Relaxed crystal structures

HfSe5 (Cmcm), relaxed in r2SCAN+D4:
{"group": "Cmcm", "cell": {"a": 3.685, "b": 13.886, "c": 12.357}, "sites": [["Hf", "4c", 0, 0.178, 0.25], ["Se", "4c", 0, 0.8218, 0.25], ["Se", "8f", 0, 0.282, 0.0607], ["Se", "8f", 0, 0.4373, 0.654]]}

HfGeSe3 (R-3), relaxed in r2SCAN+D4:
{"group": "R-3", "cell": {"a": 6.703, "c": 19.434}, "sites": [["Hf", "6c", 0, 0, 0.1598], ["Ge", "6c", 0, 0, 0.3634], ["Se", "18f", 0.3234, 0.017, 0.2461]]}

CuHf4Ge4Se12 (R3m), relaxed in r2SCAN+D4:
{"group": "R3m", "cell": {"a": 7.468, "c": 31.698}, "sites": [["Se", "3a", 0, 0, 0], ["Se", "9b", 0.5024, 0.4976, -0.0015], ["Hf", "3a", 0, 0, 0.378], ["Hf", "9b", 0.8332, 0.1668, 0.05], ["Se", "3a", 0, 0, 0.7661], ["Se", "9b", 0.1743, 0.8257, 0.0992], ["Cu", "3a", 0, 0, 0.1235], ["Se", "3a", 0, 0, 0.1993], ["Se", "9b", 0.5005, 0.4995, 0.1988], ["Ge", "3a", 0, 0, 0.5764], ["Ge", "9b", 0.8306, 0.1694, 0.2428]]}

CuHf2Ge2Se6 (Pmn21), relaxed in r2SCAN+D4:
{"group": "Pmn2_1", "cell": {"a": 3.755, "b": 9.828, "c": 14.189}, "sites": [["Hf", "2a", 0, 0.8983, 0.0489], ["Hf", "2a", 0, 0.4053, 0.4728], ["Ge", "2a", 0, 0.8039, 0.6772], ["Ge", "2a", 0, 0.3183, 0.8654], ["Se", "2a", 0, 0.7522, 0.8845], ["Se", "2a", 0, 0.2566, 0.6274], ["Se", "2a", 0, 0.9152, 0.5007], ["Se", "2a", 0, 0.4252, 0.0326], ["Se", "2a", 0, 0.0322, 0.2216], ["Se", "2a", 0, 0.5297, 0.3044], ["Cu", "2a", 0, 0.0922, 0.3882]]}

CuScHfGe2Se6 (Pmn21), relaxed in r2SCAN+D4:
{"group": "Pmn2_1", "cell": {"a": 3.809, "b": 9.885, "c": 14.189}, "sites": [["Sc", "2a", 0, 0.8996, 0.0489], ["Hf", "2a", 0, 0.4144, 0.4678], ["Ge", "2a", 0, 0.8245, 0.6546], ["Ge", "2a", 0, 0.3159, 0.8531], ["Se", "2a", 0, 0.746, 0.886], ["Se", "2a", 0, 0.2641, 0.617], ["Se", "2a", 0, 0.9218, 0.4869], ["Se", "2a", 0, 0.4178, 0.0237], ["Se", "2a", 0, 0.0256, 0.2182], ["Se", "2a", 0, 0.5305, 0.2973], ["Cu", "2a", 0, 0.1068, 0.3781]]}

BiScHfGeSe6 (Pmn21), relaxed in r2SCAN+D4:
{"group": "Pmn2_1", "cell": {"a": 3.862, "b": 9.757, "c": 14.083}, "sites": [["Sc", "2a", 0, 0.9068, 0.0489], ["Hf", "2a", 0, 0.4023, 0.4638], ["Bi", "2a", 0, 0.7937, 0.6547], ["Ge", "2a", 0, 0.3135, 0.8509], ["Se", "2a", 0, 0.7535, 0.8916], ["Se", "2a", 0, 0.2565, 0.6184], ["Se", "2a", 0, 0.9198, 0.483], ["Se", "2a", 0, 0.4218, 0.0221], ["Se", "2a", 0, 0.0342, 0.2218], ["Se", "2a", 0, 0.531, 0.2955]]}

CuScHf3Ge4Se12 (P21), relaxed in r2SCAN+D4:
{"group": "P2_1", "cell": {"a": 9.858, "b": 14.233, "c": 7.547, "beta": 90.13}, "sites": [["Sc", "2a", 0.9003, 0.0473, 0.8741], ["Hf", "2a", 0.9039, 0.0487, 0.3755], ["Hf", "2a", 0.4052, 0.4555, 0.8734], ["Hf", "2a", 0.4154, 0.4635, 0.3731], ["Ge", "2a", 0.8254, 0.6613, 0.8694], ["Ge", "2a", 0.8231, 0.6493, 0.3779], ["Ge", "2a", 0.3195, 0.8491, 0.8763], ["Ge", "2a", 0.3185, 0.8492, 0.3756], ["Se", "2a", 0.7549, 0.886, 0.8691], ["Se", "2a", 0.7557, 0.8871, 0.3863], ["Se", "2a", 0.2651, 0.6128, 0.8731], ["Se", "2a", 0.2643, 0.6155, 0.3769], ["Se", "2a", 0.9194, 0.4879, 0.8725], ["Se", "2a", 0.9274, 0.4863, 0.3766], ["Se", "2a", 0.4201, 0.0183, 0.8796], ["Se", "2a", 0.4203, 0.018, 0.3729], ["Se", "2a", 0.0255, 0.2167, 0.8742], ["Se", "2a", 0.0211, 0.2161, 0.3782], ["Se", "2a", 0.5277, 0.2893, 0.8732], ["Se", "2a", 0.5273, 0.2928, 0.3739], ["Cu", "2a", 0.1044, 0.3771, 0.8702]]}

CuScHf3Ge4Se12 (R3m), relaxed in r2SCAN+D4:
{"group": "R3m", "cell": {"a": 7.534, "c": 31.436}, "sites": [["Se", "3a", 0, 0, 0], ["Se", "9b", 0.5042, 0.4958, -0.001], ["Sc", "3a", 0, 0, 0.3779], ["Hf", "9b", 0.8327, 0.1673, 0.0497], ["Se", "3a", 0, 0, 0.766], ["Se", "9b", 0.1718, 0.8282, 0.0983], ["Cu", "3a", 0, 0, 0.1243], ["Se", "3a", 0, 0, 0.2005], ["Se", "9b", 0.5005, 0.4995, 0.1996], ["Ge", "3a", 0, 0, 0.5775], ["Ge", "9b", 0.8302, 0.1698, 0.2436]]}

Sc4Hf4Ge7Se21 (P3), relaxed in r2SCAN+D4:
{"group": "P3", "cell": {"a": 10.04, "c": 10.207}, "sites": [["Se", "1a", 0, 0, 0], ["Se", "3d", 0.284, 0.852, 0.006], ["Se", "3d", 0.7043, 0.1375, 0.0004], ["Sc", "3d", 0.2369, 0.0482, 0.1498], ["Hf", "3d", 0.5179, 0.9062, 0.1585], ["Hf", "1c", "2/3", "1/3", 0.1584], ["Se", "3d", 0.7616, 0.9517, 0.3067], ["Se", "3d", 0.4782, 0.0971, 0.3046], ["Se", "1b", "1/3", "2/3", 0.309], ["Sc", "1a", 0, 0, 0.4616], ["Se", "3d", 0.2347, 0.0485, 0.6198], ["Se", "3d", 0.525, 0.9056, 0.6237], ["Se", "1c", "2/3", "1/3", 0.6297], ["Ge", "3d", 0.7611, 0.9513, 0.7585], ["Ge", "3d", 0.4851, 0.0928, 0.7614], ["Ge", "1b", "1/3", "2/3", 0.7593]]}

Sc4Hf5Ge8Se24 (Cm), relaxed in r2SCAN+D4:
{"group": "Cm", "cell": {"a": 13.106, "b": 15.153, "c": 10.285, "beta": 90}, "sites": [["Se", "2a", 0, 0, 0], ["Se", "2a", 0.4995, 0, 0.0046], ["Se", "4b", 0.2525, 0.1301, -0.0006], ["Se", "4b", 0.7466, 0.1227, 0.0053], ["Se", "4b", 0.0035, 0.2515, 0.0051], ["Sc", "2a", 0.1667, 0, 0.1457], ["Sc", "4b", 0.9183, 0.1247, 0.1498], ["Hf", "2a", 0.6644, 0, 0.1581], ["Hf", "4b", 0.4147, 0.1264, 0.1582], ["Hf", "4b", 0.1686, 0.253, 0.1558], ["Se", "2a", 0.8331, 0, 0.307], ["Se", "4b", 0.0851, 0.1244, 0.3049], ["Se", "2a", 0.3342, 0, 0.3001], ["Se", "4b", 0.5832, 0.1252, 0.3064], ["Se", "4b", 0.8327, 0.251, 0.3036], ["Sc", "2a", 0.0007, 0, 0.4579], ["Se", "2a", 0.1631, 0, 0.6214], ["Se", "4b", 0.9177, 0.1228, 0.6156], ["Se", "2a", 0.6652, 0, 0.6182], ["Se", "4b", 0.4173, 0.1243, 0.6203], ["Se", "4b", 0.1673, 0.2482, 0.6216], ["Ge", "2a", 0.83, 0, 0.7516], ["Ge", "4b", 0.0818, 0.1261, 0.7577], ["Ge", "2a", 0.3401, 0, 0.7532], ["Ge", "4b", 0.5854, 0.1248, 0.7554], ["Ge", "4b", 0.8303, 0.2555, 0.7544]]}

YSc3Hf5Ge8Se24 (Cm), relaxed in r2SCAN+D4:
{"group": "Cm", "cell": {"a": 13.127, "b": 15.173, "c": 10.49, "beta": 90.11}, "sites": [["Se", "2a", 0, 0, -0.002], ["Se", "2a", 0.4985, 0, 0.0034], ["Se", "4b", 0.2522, 0.1294, -0.0012], ["Se", "4b", 0.7465, 0.1225, 0.002], ["Se", "4b", 0.0029, 0.2522, 0.0029], ["Sc", "2a", 0.167, 0, 0.1412], ["Sc", "4b", 0.9181, 0.125, 0.1439], ["Hf", "2a", 0.6631, 0, 0.1516], ["Hf", "4b", 0.4145, 0.1263, 0.1544], ["Hf", "4b", 0.1691, 0.2537, 0.1495], ["Se", "2a", 0.831, 0, 0.297], ["Se", "4b", 0.086, 0.1265, 0.2956], ["Se", "2a", 0.3343, 0, 0.2939], ["Se", "4b", 0.5837, 0.125, 0.2986], ["Se", "4b", 0.8328, 0.2504, 0.2959], ["Y", "2a", 0.0012, 0, 0.4581], ["Se", "2a", 0.1659, 0, 0.6333], ["Se", "4b", 0.9152, 0.1254, 0.6261], ["Se", "2a", 0.6654, 0, 0.6176], ["Se", "4b", 0.4165, 0.1243, 0.6195], ["Se", "4b", 0.1661, 0.2476, 0.6233], ["Ge", "2a", 0.8269, 0, 0.7555], ["Ge", "4b", 0.082, 0.1279, 0.7628], ["Ge", "2a", 0.3436, 0, 0.7545], ["Ge", "4b", 0.5845, 0.1246, 0.7518], ["Ge", "4b", 0.8291, 0.2577, 0.7554]]}

YSc3Hf5Ge8Se24 (Cm), relaxed in r2SCAN:
{"group": "Cm", "cell": {"a": 13.17, "b": 15.225, "c": 10.658, "beta": 90.06}, "sites": [["Se", "2a", 0, 0, 0], ["Se", "2a", 0.4987, 0, 0.0039], ["Se", "4b", 0.252, 0.1297, -0.0004], ["Se", "4b", 0.7465, 0.1224, 0.0038], ["Se", "4b", 0.0031, 0.2518, 0.0041], ["Sc", "2a", 0.1668, 0, 0.14], ["Sc", "4b", 0.9182, 0.1248, 0.1431], ["Hf", "2a", 0.663, 0, 0.1504], ["Hf", "4b", 0.4143, 0.1264, 0.152], ["Hf", "4b", 0.1689, 0.2537, 0.1482], ["Se", "2a", 0.8312, 0, 0.2946], ["Se", "4b", 0.0858, 0.1261, 0.2929], ["Se", "2a", 0.3345, 0, 0.2891], ["Se", "4b", 0.5833, 0.125, 0.2943], ["Se", "4b", 0.8326, 0.2508, 0.2918], ["Y", "2a", 0.001, 0, 0.455], ["Se", "2a", 0.1652, 0, 0.6313], ["Se", "4b", 0.9156, 0.1248, 0.6247], ["Se", "2a", 0.6651, 0, 0.6218], ["Se", "4b", 0.417, 0.1242, 0.6241], ["Se", "4b", 0.1663, 0.2478, 0.6265], ["Ge", "2a", 0.8282, 0, 0.7535], ["Ge", "4b", 0.0816, 0.1269, 0.7602], ["Ge", "2a", 0.3418, 0, 0.7548], ["Ge", "4b", 0.5848, 0.1247, 0.7541], ["Ge", "4b", 0.8297, 0.2566, 0.7552]]}

YSc3Hf5Ge8Se24 (Cm), relaxed in r2SCAN+D4:
{"group": "Cm", "cell": {"a": 13.079, "b": 7.549, "c": 20.69, "beta": 96.01}, "sites": [["Se", "2a", 0, 0, 0], ["Se", "2a", 0.501, 0, -0.0014], ["Se", "4b", 0.2455, 0.2528, -0.0021], ["Hf", "2a", 0.1795, 0, 0.0707], ["Hf", "2a", 0.6746, 0, 0.0683], ["Sc", "4b", 0.4263, 0.2472, 0.072], ["Se", "2a", 0.8521, 0, 0.1506], ["Se", "2a", 0.3532, 0, 0.1471], ["Se", "4b", 0.1095, 0.2536, 0.1509], ["Y", "2a", 0.0329, 0, 0.2297], ["Se", "2a", 0.2201, 0, 0.3186], ["Se", "2a", 0.7167, 0, 0.3215], ["Se", "4b", 0.4686, 0.2449, 0.3194], ["Sc", "2a", 0.8969, 0, 0.3968], ["Hf", "2a", 0.3973, 0, 0.3988], ["Hf", "4b", 0.1495, 0.2524, 0.3975], ["Se", "2a", 0.0787, 0, 0.47], ["Se", "2a", 0.5758, 0, 0.4717], ["Se", "4b", 0.3269, 0.2453, 0.4711], ["Se", "2a", 0.269, 0, 0.6245], ["Se", "2a", 0.7689, 0, 0.6244], ["Se", "4b", 0.5189, 0.2499, 0.6244], ["Ge", "2a", 0.9463, 0, 0.6889], ["Ge", "2a", 0.4463, 0, 0.6892], ["Ge", "4b", 0.1963, 0.2499, 0.6891], ["Ge", "2a", 0.1284, 0, 0.7836], ["Ge", "2a", 0.6285, 0, 0.7835], ["Ge", "4b", 0.3788, 0.2502, 0.7837], ["Se", "2a", 0.3059, 0, 0.8479], ["Se", "2a", 0.806, 0, 0.848], ["Se", "4b", 0.556, 0.25, 0.8481]]}

YSc3Hf5Ge8Se24 (Cm), relaxed in r2SCAN+D4:
{"group": "Cm", "cell": {"a": 13.041, "b": 7.525, "c": 21.158, "beta": 95.91}, "sites": [["Se", "2a", 0, 0, 0], ["Se", "2a", 0.501, 0, -0.0012], ["Se", "4b", 0.2452, 0.2523, -0.0018], ["Hf", "2a", 0.1793, 0, 0.0712], ["Hf", "2a", 0.675, 0, 0.069], ["Sc", "4b", 0.426, 0.2474, 0.0716], ["Se", "2a", 0.8519, 0, 0.1477], ["Se", "2a", 0.3533, 0, 0.145], ["Se", "4b", 0.1087, 0.2538, 0.1483], ["Y", "2a", 0.0328, 0, 0.2276], ["Se", "2a", 0.2193, 0, 0.3116], ["Se", "2a", 0.7152, 0, 0.3141], ["Se", "4b", 0.4661, 0.2443, 0.3124], ["Sc", "2a", 0.8947, 0, 0.3883], ["Hf", "2a", 0.3955, 0, 0.3901], ["Hf", "4b", 0.1474, 0.2526, 0.3883], ["Se", "2a", 0.0767, 0, 0.4603], ["Se", "2a", 0.5743, 0, 0.4622], ["Se", "4b", 0.3245, 0.2459, 0.4618], ["Ge", "2a", 0.2639, 0, 0.5948], ["Ge", "2a", 0.7636, 0, 0.5956], ["Ge", "4b", 0.5138, 0.2495, 0.5953], ["Se", "2a", 0.9412, 0, 0.66], ["Se", "2a", 0.4412, 0, 0.6603], ["Se", "4b", 0.1913, 0.2499, 0.6602], ["Se", "2a", 0.1313, 0, 0.8052], ["Se", "2a", 0.6317, 0, 0.8054], ["Se", "4b", 0.3821, 0.2503, 0.8054], ["Ge", "2a", 0.3089, 0, 0.8694], ["Ge", "2a", 0.8091, 0, 0.8701], ["Ge", "4b", 0.5595, 0.2499, 0.8708]]}
